Relaxed point defects in AuAlTe2 (I-42d)

Each is one defect in a periodic cell, named by the atoms that it adds and removes. Nearby atoms may have rearranged, and its site needn't be the most stable one. Unless it was free, the lattice is the bulk crystal's, which may come from another functional.

One Te vacancy (Al12Au12Te23, charge +2), relaxed in r2SCAN:
47
Lattice="3.1321 -9.3963 -6.1188 3.1321 9.3963 -6.1188 9.3963 -3.1321 6.1188" pbc="T T T"
Au 6.303 -3.671 -8.931
Au 5.773 3.492 -8.776
Al 10.265 -1.164 -8.306
Te 7.665 -1.422 -7.887
Te 4.651 1.359 -7.695
Te 4.487 -4.919 -7.366
Al 7.161 -5.099 -7.027
Au 9.214 -3.209 -6.482
Al 6.263 -0.025 -6.108
Te 11.078 -1.723 -4.734
Te 7.892 1.454 -4.683
Te 4.867 4.618 -4.666
Te 7.821 -4.723 -4.519
Te 4.735 -1.463 -4.529
Te 14.034 -4.986 -4.412
Al 6.39 2.99 -3.212
Al 12.475 -3.274 -3.088
Al 6.254 -3.1 -3.147
Au 9.534 -0.2 -3.125
Au 3.053 0.15 -3.007
Au 9.378 -6.508 -2.894
Te 4.753 -4.665 -1.581
Te 7.786 -1.598 -1.59
Te 10.951 1.625 -1.619
Te 4.723 1.823 -1.588
Te 7.902 4.546 -1.634
Te 10.808 -4.621 -1.54
Te 1.58 -1.582 -1.51
Te 11.004 -10.836 -1.431
Te 7.739 -8.073 -1.426
Au 12.047 5.823 -0.204
Al 3.176 -3.158 -0.072
Au 12.56 0.023 -0.095
Au 6.343 0.133 -0.122
Au 12.517 -6.029 -0.007
Al 9.316 -3.054 -0.012
Al 9.416 3.032 -0.002
Al 9.439 -9.314 0.123
Au 6.322 -6.103 0.184
Te 4.443 -1.31 1.311
Te 10.896 -1.515 1.454
Te 7.886 1.546 1.546
Te 10.847 -7.634 1.551
Te 7.791 -4.437 1.663
Al 9.429 -0.013 3.018
Al 9.31 -6.115 3.074
Au 5.944 -2.649 3.157

One Te vacancy (Al12Au12Te23, charge -2), relaxed in r2SCAN:
47
Lattice="3.1321 -9.3963 -6.1188 3.1321 9.3963 -6.1188 9.3963 -3.1321 6.1188" pbc="T T T"
Au 6.252 -2.761 -9.425
Al 8.938 0.026 -9.183
Au 6.099 3.171 -9.03
Te 4.701 -4.626 -8.003
Te 4.67 1.329 -7.679
Te 7.838 -1.712 -7.489
Al 5.822 -6.283 -6.222
Au 3.264 -3.223 -6.187
Al 6.233 -0.158 -6.13
Au 3.18 3.047 -6.068
Au 9.58 -3.405 -5.962
Te 14.012 -4.506 -4.908
Te 7.648 -4.83 -4.7
Te 7.691 1.518 -4.664
Te 11.033 -1.567 -4.597
Te 4.775 4.711 -4.629
Au 4.879 -7.725 -4.54
Te 4.685 -1.585 -4.528
Al 6.266 -3.227 -3.166
Al 12.499 -3.242 -3.174
Au 9.301 -6.328 -3.063
Al 6.192 3.065 -3.106
Au 9.307 -0.016 -3.049
Au 2.976 -0.014 -2.91
Te 7.879 4.549 -1.667
Te 7.796 -8.096 -1.614
Te 4.773 -4.725 -1.553
Te 10.933 -4.682 -1.593
Te 7.737 -1.694 -1.558
Te 10.992 1.575 -1.581
Te 11.128 -10.923 -1.477
Te 4.584 1.711 -1.537
Te 1.464 -1.693 -1.423
Al 9.421 -9.479 -0.102
Al 3.167 -3.182 -0.083
Al 9.367 -3.175 -0.08
Al 9.415 3.102 -0.069
Au 6.436 -6.415 0.009
Au 6.078 -0.072 -0.022
Te 10.92 -7.881 1.438
Te 7.832 1.554 1.393
Te 7.922 -4.719 1.532
Te 10.813 -1.605 1.488
Te 4.463 -1.563 1.569
Al 9.463 -6.309 3.034
Au 6.311 -2.957 3.03
Al 9.296 0.04 2.977

One Te vacancy (Al12Au12Te23, charge +1, atomic moments summing to 0.5 μB), loosely relaxed in r2SCAN:
47
Lattice="3.1321 -9.3963 -6.1188 3.1321 9.3963 -6.1188 9.3963 -3.1321 6.1188" pbc="T T T"
Au 6.318 -3.592 -8.924
Au 5.778 3.505 -8.768
Al 10.354 -1.294 -8.172
Te 7.64 -1.344 -7.894
Te 4.653 1.37 -7.675
Te 4.509 -4.917 -7.385
Al 7.202 -5.053 -7.068
Au 9.145 -3.264 -6.515
Au 3.175 3.177 -6.193
Au 3.13 -2.936 -6.101
Al 6.245 -0.046 -6.096
Te 11.06 -1.716 -4.733
Te 7.867 1.463 -4.682
Te 4.872 4.643 -4.659
Te 7.77 -4.758 -4.503
Te 4.722 -1.473 -4.5
Te 14.006 -4.967 -4.43
Al 6.383 2.998 -3.191
Al 12.476 -3.234 -3.09
Al 6.256 -3.11 -3.129
Au 9.524 -0.165 -3.124
Au 3.072 0.184 -2.977
Au 9.368 -6.47 -2.903
Te 4.756 -4.662 -1.558
Te 7.805 -1.608 -1.589
Te 10.953 1.627 -1.606
Te 7.922 4.54 -1.637
Te 7.719 -8.06 -1.489
Te 10.85 -4.624 -1.538
Te 1.566 -1.587 -1.531
Te 4.738 1.832 -1.549
Te 11.041 -10.807 -1.444
Au 12.03 5.825 -0.227
Al 3.184 -3.131 -0.07
Au 6.313 0.04 -0.079
Al 9.339 -3.075 -0.019
Al 9.384 3.021 0.001
Al 9.391 -9.317 0.065
Au 6.358 -6.161 0.146
Te 4.377 -1.282 1.327
Te 10.826 -7.676 1.535
Te 10.898 -1.517 1.457
Te 7.867 1.529 1.543
Te 7.804 -4.469 1.633
Al 9.443 0.01 3.013
Al 9.313 -6.135 3.056
Au 6.027 -2.629 3.088

One Te vacancy (Al12Au12Te23, charge -1, atomic moments summing to 0.5 μB), loosely relaxed in r2SCAN:
47
Lattice="3.1321 -9.3963 -6.1188 3.1321 9.3963 -6.1188 9.3963 -3.1321 6.1188" pbc="T T T"
Au 6.178 -2.951 -9.34
Al 9.149 0.049 -9.257
Au 6.006 3.242 -9.032
Te 4.701 -4.746 -7.845
Te 4.657 1.342 -7.709
Te 7.834 -1.608 -7.631
Au 3.205 -3.171 -6.21
Al 6.244 -0.122 -6.159
Al 6.013 -6.326 -6.126
Au 9.514 -3.274 -6.119
Au 9.495 2.989 -6.088
Au 3.162 3.054 -6.095
Te 14.034 -4.58 -4.85
Te 7.689 -4.755 -4.706
Te 4.699 -1.579 -4.574
Te 11.019 -1.576 -4.619
Te 7.68 1.512 -4.639
Te 4.761 4.685 -4.62
Au 4.842 -7.634 -4.409
Al 6.24 -3.202 -3.158
Al 12.497 -3.249 -3.198
Au 9.305 -6.301 -3.11
Au 9.321 -0.023 -3.057
Al 6.185 3.07 -3.083
Au 2.977 -0.061 -2.943
Te 7.868 4.549 -1.654
Te 7.808 -8.029 -1.608
Te 4.747 -4.725 -1.564
Te 10.931 -4.673 -1.608
Te 7.754 -1.702 -1.571
Te 10.974 1.572 -1.579
Te 11.119 -10.955 -1.451
Te 4.595 1.639 -1.522
Te 1.441 -1.686 -1.422
Al 9.404 -9.495 -0.112
Al 3.126 -3.191 -0.089
Al 9.369 -3.179 -0.076
Al 9.41 3.094 -0.054
Au 6.17 -0.065 -0.007
Te 10.871 -7.847 1.409
Te 7.864 1.543 1.442
Te 7.902 -4.72 1.516
Te 4.506 -1.578 1.528
Te 10.832 -1.618 1.487
Al 9.426 -6.298 3.042
Au 6.326 -2.986 3.046
Al 9.319 -0.014 3.003

One Al vacancy (Al11Au12Te24, charge -3), loosely relaxed in r2SCAN:
47
Lattice="3.1321 -9.3963 -6.1188 3.1321 9.3963 -6.1188 9.3963 -3.1321 6.1188" pbc="T T T"
Au 6.274 -0.013 -12.109
Al 9.38 -0.118 -9.191
Au 6.478 -3.071 -9.093
Au 6.08 3.062 -9.054
Te 4.712 -4.764 -7.68
Te 7.753 -1.28 -7.593
Te 4.753 1.297 -7.572
Al 6.279 -6.274 -6.157
Au 9.268 -3.017 -6.243
Au 3.228 3.016 -6.226
Al 6.265 6.212 -6.159
Al 12.479 0.008 -6.149
Au 3.241 -3.1 -5.898
Au 9.322 3.032 -5.881
Te 4.973 -1.479 -4.705
Te 7.543 1.459 -4.703
Te 4.815 -7.799 -4.565
Te 7.728 -4.68 -4.614
Te 10.978 -1.521 -4.621
Te 4.782 4.676 -4.611
Te 13.971 -4.704 -4.532
Al 6.136 -3.121 -3.114
Al 12.519 -2.987 -3.056
Au 3.253 -0.19 -3.118
Au 9.302 0.202 -3.129
Al 6.367 3.102 -3.126
Al 12.53 3.116 -3.062
Au 9.364 -6.203 -2.997
Au 9.4 6.257 -3.033
Te 7.789 -7.918 -1.555
Te 7.839 -1.683 -1.592
Te 4.712 1.664 -1.579
Te 10.98 -10.869 -1.52
Te 4.7 -4.675 -1.533
Te 11.014 -4.603 -1.521
Te 1.553 -1.647 -1.522
Te 10.972 1.65 -1.506
Te 7.801 4.642 -1.507
Al 9.399 -3.133 -0.044
Au 6.321 0.014 -0.036
Al 9.406 3.175 -0.016
Te 10.864 -7.846 1.507
Te 7.926 -4.707 1.517
Te 4.647 -1.595 1.459
Te 10.888 -1.604 1.533
Te 7.921 1.595 1.534
Al 9.425 -0.007 3.036

One Al vacancy (Al11Au12Te24, charge -2, atomic moments summing to 0.7 μB), relaxed in r2SCAN:
47
Lattice="3.1321 -9.3963 -6.1188 3.1321 9.3963 -6.1188 9.3963 -3.1321 6.1188" pbc="T T T"
Au 6.282 -0.002 -12.125
Al 9.378 -0.097 -9.19
Au 6.459 -3.108 -9.118
Au 6.099 3.098 -9.093
Te 4.706 -4.76 -7.669
Te 7.744 -1.326 -7.616
Te 4.76 1.357 -7.591
Al 6.285 -6.274 -6.159
Au 9.285 -3.035 -6.2
Au 3.182 3.033 -6.187
Al 12.491 -0.003 -6.148
Au 3.223 -3.101 -5.908
Au 9.309 3.028 -5.909
Te 4.965 -1.472 -4.735
Te 7.538 1.468 -4.699
Te 4.81 -7.792 -4.565
Te 7.726 -4.671 -4.604
Te 10.984 -1.523 -4.604
Te 4.797 4.66 -4.615
Te 13.995 -4.712 -4.545
Al 6.137 -3.098 -3.109
Al 12.536 -3.036 -3.051
Au 3.261 -0.207 -3.124
Au 9.305 0.197 -3.139
Al 6.363 3.096 -3.096
Au 9.358 -6.206 -3.006
Al 12.531 3.129 -3.048
Te 7.848 -1.672 -1.594
Te 4.707 1.65 -1.575
Te 10.983 -10.877 -1.523
Te 7.794 -7.912 -1.545
Te 4.706 -4.667 -1.53
Te 11.007 -4.612 -1.519
Te 1.562 -1.638 -1.518
Te 10.959 1.644 -1.512
Te 7.812 4.659 -1.51
Al 3.141 -3.171 -0.033
Al 9.398 -3.134 -0.033
Au 6.319 0.001 -0.04
Al 9.391 3.167 0.002
Te 10.86 -7.833 1.511
Te 7.919 -4.718 1.511
Te 4.647 -1.585 1.472
Te 10.893 -1.615 1.548
Te 7.91 1.585 1.536
Al 9.424 -0.002 3.044
Au 6.277 -3.137 3.066

One interstitial Al atom (Al13Au12Te24, charge +3), loosely relaxed in r2SCAN:
49
Lattice="3.1321 -9.3963 -6.1188 3.1321 9.3963 -6.1188 9.3963 -3.1321 6.1188" pbc="T T T"
Au 6.165 -3.116 -9.34
Au 6.198 3.127 -9.043
Te 7.731 -1.496 -7.736
Te 4.655 -4.796 -7.622
Te 4.582 1.551 -7.56
Au 3.295 -9.311 -6.106
Al 6.323 -6.295 -6.112
Au 9.316 -3.049 -6.118
Al 6.232 0.017 -6.139
Al 12.511 0.004 -6.116
Au 9.425 3.128 -6.09
Te 13.998 -4.571 -4.699
Te 7.803 -4.712 -4.622
Te 4.834 -1.614 -4.618
Te 11.021 -1.57 -4.612
Te 7.77 1.544 -4.622
Te 4.891 4.724 -4.639
Te 4.77 -7.743 -4.528
Al 6.238 -9.416 -3.113
Al 6.311 -3.17 -3.071
Au 9.341 -0.073 -3.084
Al 6.291 3.068 -3.067
Au 9.277 -6.316 -3.001
Al 12.456 -3.096 -3.019
Au 3.302 -0.106 -2.992
Te 10.961 -4.683 -1.567
Te 10.914 1.685 -1.59
Te 7.737 4.723 -1.611
Te 10.908 -10.965 -1.473
Te 7.788 -7.962 -1.525
Te 4.748 -4.639 -1.543
Te 7.824 -1.652 -1.511
Te 1.581 -1.626 -1.54
Te 4.766 1.615 -1.497
Al 9.337 3.298 -0.169
Al 9.372 -3.203 -0.072
Al 3.238 -3.061 -0.101
Au 12.474 -6.215 0.093
Au 6.415 0.083 0.089
Au 12.371 0.006 0.2
Te 10.908 -7.877 1.53
Te 7.919 -4.709 1.529
Te 4.664 -1.515 1.495
Al 11.052 1.594 1.548
Te 10.879 -1.739 1.631
Te 8.092 1.635 1.581
Al 9.472 -6.242 3.008
Au 6.271 -3.119 2.994
Al 9.363 -0.167 3.173

Te in place of one Al atom (Al11Au12Te25, charge +1), relaxed in r2SCAN:
48
Lattice="3.1321 -9.3963 -6.1188 3.1321 9.3963 -6.1188 9.3963 -3.1321 6.1188" pbc="T T T"
Au 6.226 0.007 -12.132
Au 6.266 -3.222 -9.216
Te 8.034 -1.7 -7.865
Te 4.521 1.73 -7.866
Te 4.679 -4.779 -7.662
Al 6.259 -6.265 -6.155
Te 6.207 -0.048 -6.209
Au 3.142 -3.16 -6.084
Au 9.449 -3.208 -6.081
Au 9.437 3.141 -6.039
Te 4.786 -7.817 -4.603
Te 7.75 -4.725 -4.607
Te 13.998 -4.723 -4.567
Te 11.002 -1.55 -4.636
Te 4.809 4.666 -4.636
Te 7.894 1.645 -4.428
Te 4.579 -1.709 -4.339
Al 6.333 -9.392 -3.159
Au 3.18 -6.17 -3.128
Al 12.471 -3.129 -3.13
Au 9.392 -6.251 -3.017
Al 6.288 -3.207 -3.025
Au 9.479 -0.03 -2.969
Al 6.256 3.163 -3.027
Au 3.003 0.053 -2.927
Te 7.872 4.626 -1.551
Te 10.987 -10.88 -1.516
Te 7.801 -7.904 -1.545
Te 4.715 -4.662 -1.491
Te 10.994 -4.618 -1.533
Te 1.502 -1.654 -1.469
Te 7.834 -1.663 -1.544
Te 4.711 1.647 -1.53
Te 10.965 1.678 -1.512
Al 9.371 -9.405 -0.056
Al 3.146 -3.13 -0.028
Al 9.417 -3.132 -0.035
Au 6.309 0.005 0.005
Al 9.379 3.132 0.004
Au 12.465 0.019 0.059
Te 10.827 -7.828 1.488
Te 7.938 -4.659 1.532
Te 4.673 -1.59 1.478
Te 10.864 -1.565 1.535
Te 7.89 1.586 1.534
Al 9.393 -6.255 3.047
Al 9.372 0.009 3.042
Au 6.303 -3.1 3.083

Te in place of one Au atom (Al12Au11Te25, charge +1), loosely relaxed in r2SCAN:
48
Lattice="3.1321 -9.3963 -6.1188 3.1321 9.3963 -6.1188 9.3963 -3.1321 6.1188" pbc="T T T"
Au 6.443 -3.237 -9.007
Te 7.881 -1.42 -7.652
Te 4.736 1.514 -7.678
Te 4.69 -4.764 -7.605
Al 6.305 -6.219 -6.075
Au 9.42 -3.079 -6.093
Al 6.266 0.012 -6.136
Au 3.135 3.052 -6.097
Au 9.38 3.143 -6.063
Al 6.325 6.161 -6.084
Au 3.109 -3.134 -6.042
Te 4.834 -7.852 -4.705
Te 7.778 -4.632 -4.588
Te 4.787 -1.549 -4.597
Te 11.05 -1.536 -4.588
Te 7.751 1.549 -4.58
Te 4.772 4.65 -4.604
Te 13.847 -4.957 -4.411
Au 9.127 6.1 -3.314
Al 6.263 -9.294 -3.083
Au 3.268 -6.357 -3.128
Al 6.265 -3.117 -3.053
Au 3.248 0.125 -3.102
Al 6.264 3.105 -3.066
Al 12.515 3.064 -3.078
Au 9.377 -6.197 -3.041
Al 12.497 -3.064 -3.017
Au 9.375 -0.013 -3.028
Te 10.624 -10.697 -1.804
Te 1.784 -1.816 -1.69
Te 4.724 -4.658 -1.556
Te 7.811 -7.831 -1.526
Te 10.982 -4.604 -1.509
Te 7.821 -1.648 -1.515
Te 10.973 1.6 -1.516
Te 4.733 1.683 -1.484
Te 7.779 4.612 -1.522
Te 11.9 5.716 -0.553
Al 9.309 3.037 -0.07
Al 9.343 -9.308 0.02
Al 9.388 -3.136 -0.006
Au 6.283 -0.017 0.02
Te 10.906 -7.884 1.543
Te 7.939 -4.707 1.541
Te 4.539 -1.517 1.463
Te 10.856 -1.574 1.555
Te 7.849 1.567 1.553
Al 9.411 0.05 3.05

Te in place of one Au atom (Al12Au11Te25, charge +3), relaxed in r2SCAN:
48
Lattice="3.1321 -9.3963 -6.1188 3.1321 9.3963 -6.1188 9.3963 -3.1321 6.1188" pbc="T T T"
Au 6.423 -3.174 -9.1
Te 4.724 -4.72 -7.653
Te 7.828 -1.402 -7.653
Te 4.703 1.546 -7.682
Al 6.255 -6.287 -6.095
Au 3.139 -3.113 -6.093
Au 9.261 -3.115 -6.12
Al 6.241 0.045 -6.117
Au 9.3 3.181 -6.124
Al 12.306 0.19 -5.98
Al 6.374 6.09 -6.015
Te 4.79 -8.015 -4.765
Te 7.731 -4.699 -4.578
Te 10.955 -1.574 -4.602
Te 4.778 -1.549 -4.601
Te 7.748 1.581 -4.575
Te 4.742 4.604 -4.591
Te 13.936 -4.851 -4.506
Au 3.222 -6.457 -3.234
Al 6.307 -9.363 -3.062
Au 9.452 -6.228 -3.125
Au 3.241 0.063 -3.061
Al 6.272 -3.117 -3.043
Al 12.491 -3.045 -3.039
Au 9.395 0.067 -3.037
Al 6.256 3.096 -3.034
Au 9.661 6.105 -2.81
Te 10.602 -10.345 -1.747
Te 7.774 -7.74 -1.566
Te 4.653 -4.684 -1.637
Te 1.803 -1.797 -1.576
Te 10.989 -4.634 -1.549
Te 7.851 -1.63 -1.532
Te 4.741 1.619 -1.45
Te 11.006 1.63 -1.517
Te 7.763 4.657 -1.499
Te 11.756 5.88 -0.763
Al 9.328 3.067 -0.079
Al 9.41 -3.143 -0.014
Au 6.129 -0.216 0.031
Au 12.461 -0.11 0.03
Te 7.838 1.545 1.421
Te 10.942 -7.857 1.51
Te 7.968 -4.777 1.508
Te 10.865 -1.611 1.599
Te 4.708 -1.738 1.688
Al 9.457 0.153 2.963
Al 9.484 -6.338 3.072

Te in place of one Au atom (Al12Au11Te25, charge -1), loosely relaxed in r2SCAN:
48
Lattice="3.1321 -9.3963 -6.1188 3.1321 9.3963 -6.1188 9.3963 -3.1321 6.1188" pbc="T T T"
Au 6.211 -3.113 -9.059
Te 7.856 -1.433 -7.715
Te 4.662 1.532 -7.737
Te 4.625 -4.768 -7.631
Al 6.267 0.055 -6.257
Au 9.41 -3.166 -6.169
Al 6.203 -6.243 -6.102
Au 3.166 3.187 -6.137
Au 9.534 3.081 -5.97
Te 4.71 -7.853 -4.714
Te 4.84 -1.557 -4.75
Te 7.721 -4.663 -4.629
Te 10.935 -1.531 -4.625
Te 7.688 1.575 -4.621
Te 4.736 4.779 -4.608
Te 13.729 -4.819 -4.453
Au 3.463 0.468 -3.434
Al 6.224 -9.313 -3.162
Au 3.198 -6.177 -3.171
Al 6.203 -3.166 -3.078
Au 9.238 -0.057 -3.053
Al 6.245 3.201 -3.12
Au 9.34 -6.161 -2.999
Al 12.366 -3.065 -3.039
Al 12.442 3.293 -2.695
Te 2.391 -1.86 -2.217
Te 7.793 -7.906 -1.559
Te 7.852 4.627 -1.58
Te 4.812 -4.761 -1.481
Te 7.728 -1.69 -1.512
Te 10.799 1.55 -1.533
Te 4.758 1.758 -1.495
Te 10.93 -4.594 -1.442
Te 11.017 -10.841 -1.335
Te 12.759 4.754 -0.467
Al 3.169 -3.161 -0.094
Al 9.346 -9.36 -0.018
Al 9.315 -3.149 0.04
Al 9.248 3.029 0.012
Au 6.167 -0.063 0.051
Au 12.43 -6.445 0.176
Te 10.766 -1.471 1.483
Te 4.564 -1.609 1.557
Te 7.756 1.536 1.584
Te 10.663 -7.817 1.652
Te 7.895 -4.661 1.66
Al 9.273 0.004 3.113
Au 6.352 -2.957 3.169

Te in place of one Au atom (Al12Au11Te25, charge +2, atomic moments summing to 0.7 μB), loosely relaxed in r2SCAN:
48
Lattice="3.1321 -9.3963 -6.1188 3.1321 9.3963 -6.1188 9.3963 -3.1321 6.1188" pbc="T T T"
Au 6.397 -3.184 -9.075
Te 7.841 -1.407 -7.669
Te 4.702 1.53 -7.673
Te 4.702 -4.731 -7.635
Al 6.269 -6.274 -6.116
Au 3.122 -3.109 -6.057
Au 9.286 -3.081 -6.087
Al 6.249 0.034 -6.138
Au 9.273 3.2 -6.102
Al 12.343 0.188 -6.015
Al 6.351 6.136 -6.032
Te 4.821 -7.994 -4.764
Te 7.73 -4.694 -4.587
Te 10.99 -1.559 -4.601
Te 4.788 -1.544 -4.601
Te 7.748 1.556 -4.578
Te 4.752 4.631 -4.591
Te 13.915 -4.868 -4.516
Au 3.272 -6.484 -3.179
Al 6.319 -9.371 -3.091
Au 9.412 -6.23 -3.082
Al 6.268 -3.119 -3.06
Au 3.234 0.056 -3.058
Al 6.253 3.087 -3.064
Al 12.499 -3.055 -3.045
Au 9.376 0.013 -3.013
Au 9.697 6.014 -2.78
Te 10.582 -10.361 -1.813
Te 4.65 -4.652 -1.626
Te 1.764 -1.786 -1.594
Te 7.746 -7.757 -1.544
Te 10.994 -4.624 -1.549
Te 7.815 -1.641 -1.516
Te 4.749 1.628 -1.462
Te 10.992 1.63 -1.538
Te 7.739 4.645 -1.505
Te 11.765 5.897 -0.736
Al 9.313 3.065 -0.11
Al 9.413 -3.128 -0.039
Au 12.487 -0.067 0.038
Au 6.163 -0.15 0.098
Te 10.953 -7.895 1.533
Te 7.983 -4.775 1.479
Te 7.853 1.578 1.454
Te 10.869 -1.605 1.576
Te 4.688 -1.741 1.67
Al 9.466 -6.35 3.035
Al 9.466 0.14 2.955

Al in place of one Te atom (Al13Au12Te23, charge +1), relaxed in r2SCAN:
48
Lattice="3.1321 -9.3963 -6.1188 3.1321 9.3963 -6.1188 9.3963 -3.1321 6.1188" pbc="T T T"
Au 6.407 -2.978 -9.238
Al 9.098 0.003 -9.163
Au 6.136 3.089 -9.191
Te 4.752 -4.664 -7.811
Te 4.76 1.371 -7.652
Te 7.896 -1.609 -7.469
Au 3.226 -3.127 -6.192
Al 5.982 -6.272 -6.113
Au 15.554 -3.049 -6.122
Al 12.483 0.036 -6.116
Au 3.264 3.11 -6.12
Au 9.544 -3.303 -5.999
Al 6.312 -0.082 -6.043
Al 4.456 -7.813 -4.62
Te 7.68 -4.777 -4.638
Te 14.014 -4.705 -4.599
Te 11.05 -1.554 -4.561
Te 7.75 1.577 -4.572
Te 4.822 4.71 -4.591
Te 4.742 -1.571 -4.542
Au 9.349 -6.269 -3.075
Al 6.289 -3.161 -3.098
Al 12.504 -3.163 -3.077
Au 9.369 0.008 -3.023
Au 3.166 0.08 -3.04
Al 6.242 3.11 -3.022
Te 11.029 -10.749 -1.552
Te 7.793 -7.97 -1.603
Te 4.723 -4.691 -1.583
Te 10.945 -4.64 -1.562
Te 11.047 1.614 -1.552
Te 7.901 4.604 -1.576
Te 1.626 -1.565 -1.454
Te 7.793 -1.64 -1.524
Te 4.642 1.708 -1.453
Al 9.434 3.08 -0.057
Au 6.342 -6.324 0.004
Al 3.207 -3.143 0.015
Al 9.408 -3.117 -0.043
Au 6.179 -0.036 0.003
Te 10.929 -7.778 1.458
Te 7.944 -4.691 1.52
Te 10.93 -1.557 1.471
Te 7.889 1.581 1.467
Te 4.577 -1.521 1.619
Al 9.471 0.095 2.955
Al 9.452 -6.21 3.104
Au 6.348 -3.062 3.075

Al in place of one Te atom (Al13Au12Te23, charge +3), relaxed in r2SCAN:
48
Lattice="3.1321 -9.3963 -6.1188 3.1321 9.3963 -6.1188 9.3963 -3.1321 6.1188" pbc="T T T"
Au 6.349 -3.106 -9.175
Au 6.182 3.065 -9.192
Al 9.282 -0.02 -9.147
Te 4.697 -4.712 -7.714
Te 4.737 1.425 -7.657
Te 7.862 -1.563 -7.555
Al 6.117 -6.3 -6.139
Au 9.463 -3.252 -6.064
Au 15.544 -3.066 -6.132
Au 3.204 3.116 -6.125
Al 6.306 6.25 -6.09
Al 6.306 -0.044 -6.05
Al 4.367 -7.849 -4.579
Te 7.689 -4.747 -4.623
Te 4.736 -1.576 -4.591
Te 11.028 -1.556 -4.598
Te 7.769 1.582 -4.575
Te 4.801 4.684 -4.584
Te 14.076 -4.706 -4.54
Au 9.342 -6.256 -3.091
Al 6.274 -3.121 -3.081
Al 12.504 -3.145 -3.075
Au 3.175 0.04 -3.067
Au 9.397 0.015 -3.055
Al 6.266 3.115 -3.025
Te 11.016 -10.778 -1.568
Te 7.808 -7.908 -1.569
Te 4.709 -4.679 -1.58
Te 10.948 -4.637 -1.571
Te 7.883 4.631 -1.556
Te 7.816 -1.612 -1.543
Te 1.631 -1.547 -1.454
Te 11.022 1.626 -1.548
Te 4.67 1.655 -1.48
Al 9.408 -3.104 -0.052
Al 9.38 -9.37 0.011
Au 6.297 -6.287 -0.003
Au 12.523 -6.266 -0.046
Au 6.234 -0.022 0.011
Al 9.448 3.114 -0.04
Te 10.924 -7.787 1.509
Te 7.941 -4.694 1.495
Te 10.945 -1.577 1.476
Te 7.903 1.606 1.488
Te 4.627 -1.537 1.583
Al 9.47 0.062 2.945
Al 9.431 -6.191 3.126
Au 6.345 -3.12 3.054

Al in place of one Te atom (Al13Au12Te23, charge -1), loosely relaxed in r2SCAN:
48
Lattice="3.1321 -9.3963 -6.1188 3.1321 9.3963 -6.1188 9.3963 -3.1321 6.1188" pbc="T T T"
Au 6.301 -3.015 -9.222
Al 9.2 0.172 -9.113
Au 6.092 3.085 -9.094
Te 4.738 -4.739 -7.774
Te 7.904 -1.582 -7.564
Te 4.697 1.323 -7.623
Au 3.247 -3.16 -6.155
Al 6.312 -0.124 -6.087
Au 3.207 3.089 -6.087
Au 9.455 3.088 -6.087
Al 6.075 -6.288 -6.016
Au 9.547 -3.2 -6.012
Au 3.188 -9.054 -5.829
Te 13.982 -4.717 -4.694
Te 7.78 -4.713 -4.631
Te 11.106 -1.545 -4.556
Te 7.735 1.538 -4.593
Te 4.801 4.708 -4.609
Al 4.639 -7.742 -4.484
Te 4.756 -1.577 -4.521
Al 6.307 -3.191 -3.104
Al 12.518 -3.234 -3.112
Al 6.219 3.086 -3.061
Au 9.333 -6.293 -3.023
Au 3.089 -0.012 -2.954
Au 9.381 -0.01 -3.023
Te 10.955 -10.905 -1.636
Te 4.724 -4.704 -1.581
Te 7.843 4.575 -1.584
Te 7.874 -7.975 -1.467
Te 10.962 -4.656 -1.533
Te 7.798 -1.668 -1.527
Te 11.005 1.615 -1.539
Te 4.64 1.697 -1.486
Te 1.463 -1.578 -1.417
Al 3.13 -3.128 -0.053
Al 9.477 -9.446 -0.027
Al 9.405 -3.14 -0.03
Au 6.194 -0.046 0.003
Al 9.368 3.072 -0.031
Te 10.931 -7.812 1.49
Te 7.926 -4.687 1.531
Te 10.889 -1.58 1.51
Te 4.474 -1.496 1.53
Te 7.856 1.542 1.492
Au 6.159 -3.095 2.966
Al 9.385 0.03 3.018
Al 9.435 -6.246 3.076

Al in place of one Te atom (Al13Au12Te23, charge -3), loosely relaxed in r2SCAN:
48
Lattice="3.1321 -9.3963 -6.1188 3.1321 9.3963 -6.1188 9.3963 -3.1321 6.1188" pbc="T T T"
Au 6.218 -2.965 -9.165
Te 4.708 -4.744 -7.763
Te 4.761 1.48 -7.74
Te 7.901 -1.488 -7.647
Al 6.264 -0.05 -6.198
Au 3.289 3.026 -6.076
Al 6.028 -6.428 -6.044
Au 9.364 -3.151 -6.008
Te 13.926 -4.666 -4.692
Te 7.744 1.552 -4.651
Al 4.523 -7.766 -4.584
Te 7.676 -4.747 -4.628
Te 4.775 -1.592 -4.638
Te 11.065 -1.559 -4.594
Te 4.782 4.757 -4.592
Al 6.067 -9.19 -3.267
Au 3.451 -6.126 -3.267
Al 6.268 -3.16 -3.09
Al 12.519 -3.151 -3.053
Au 3.194 0.065 -3.105
Au 9.453 0.069 -3.055
Al 6.251 3.106 -3.119
Au 9.301 -6.26 -3.012
Au 9.346 6.443 -2.849
Te 1.634 -1.739 -1.667
Te 7.83 -1.628 -1.585
Te 4.695 1.703 -1.556
Te 7.822 -8.001 -1.529
Te 10.935 -4.628 -1.519
Te 10.99 1.666 -1.472
Te 7.793 4.589 -1.541
Te 11.105 -10.906 -1.414
Te 4.782 -4.591 -1.449
Al 9.442 -9.396 -0.042
Au 12.519 -6.398 0.001
Al 3.183 -3.105 -0.013
Al 9.368 -3.119 -0.031
Au 6.144 -0.1 -0.036
Al 9.313 3.09 0.023
Au 6.442 -6.3 0.061
Au 0.572 -0.232 0.319
Te 10.83 -1.536 1.502
Te 7.797 1.522 1.504
Te 10.804 -7.819 1.574
Te 7.851 -4.568 1.582
Te 4.556 -1.559 1.591
Al 9.32 -6.243 2.998
Al 9.327 0.034 3.056
